Relaxed surfaces of BaZnIn (Pnma)

Miller indices refer to the conventional cell with roughly a = 8.4 Å, b = 5.0 Å, c = 8.4 Å. A slab's termination, or an adsorbate's site, needn't be the most stable one. Unless it was free, the lattice is the bulk crystal's, which may come from another functional.

A (101) slab (8 Ba, 8 In and 8 Zn atoms), relaxed in r2SCAN:
24
Lattice="5.1036 0 0 0 11.6871 0 0 0 25.4424" pbc="T T F"
Ba 3.828 1.496 7.924
Ba 1.276 7.467 7.871
In 3.828 5.085 8.431
Zn 1.276 10.908 8.597
In 3.828 9.832 9.122
Zn 1.276 4.022 9.159
Zn 3.828 7.283 10.227
In 1.276 1.462 10.266
In 1.276 6.21 11.227
Zn 3.828 0.381 11.277
Ba 3.828 3.801 11.654
Ba 1.276 9.794 11.707
Ba 3.828 7.377 13.735
Ba 1.276 1.683 13.788
Zn 1.276 5.103 14.166
In 3.828 10.961 14.215
In 3.828 4.022 15.176
Zn 1.276 9.888 15.216
Zn 3.828 1.462 16.283
In 1.276 7.34 16.32
Zn 3.828 6.264 16.845
In 1.276 0.399 17.011
Ba 1.276 3.988 17.519
Ba 3.828 9.704 17.572

A (102) slab (12 Ba, 12 In and 12 Zn atoms), relaxed in r2SCAN with the first 18 atoms held:
36
Lattice="5.1036 0 0 0 18.8168 0 0 0 29.3929" pbc="T T F"
Ba 3.828 9.941 12.338
In 3.828 17.783 12.412
Zn 3.828 6.572 13.176
Ba 3.828 14.223 13.236
Zn 3.828 1.607 13.729
Zn 1.276 17.21 13.754
Ba 1.276 4.594 14.248
Zn 1.276 12.245 14.308
In 1.276 1.034 15.072
Ba 1.276 8.876 15.145
In 1.276 14.945 15.501
In 3.828 11.577 15.605
In 3.828 6.671 16.034
Ba 3.828 17.646 15.961
Zn 3.828 14.277 16.799
Ba 3.828 3.112 16.858
Zn 1.276 6.098 17.377
Zn 3.828 9.313 17.352
Ba 1.276 12.111 8.013
In 3.828 9.971 8.791
Ba 3.828 6.491 9.641
Zn 1.276 9.261 9.904
Zn 3.828 12.412 10.174
Zn 1.276 4.622 11.016
Ba 1.276 1.145 11.39
In 1.276 12.292 11.426
In 3.828 3.734 11.878
In 1.276 7.303 11.88
Zn 1.276 0.819 17.911
Ba 1.276 12.247 17.917
In 1.276 8.706 18.528
In 3.828 0.473 19.179
In 1.276 4.02 19.259
Ba 3.828 6.636 19.686
Zn 3.828 3.135 20.15
Ba 1.276 1.216 21.271
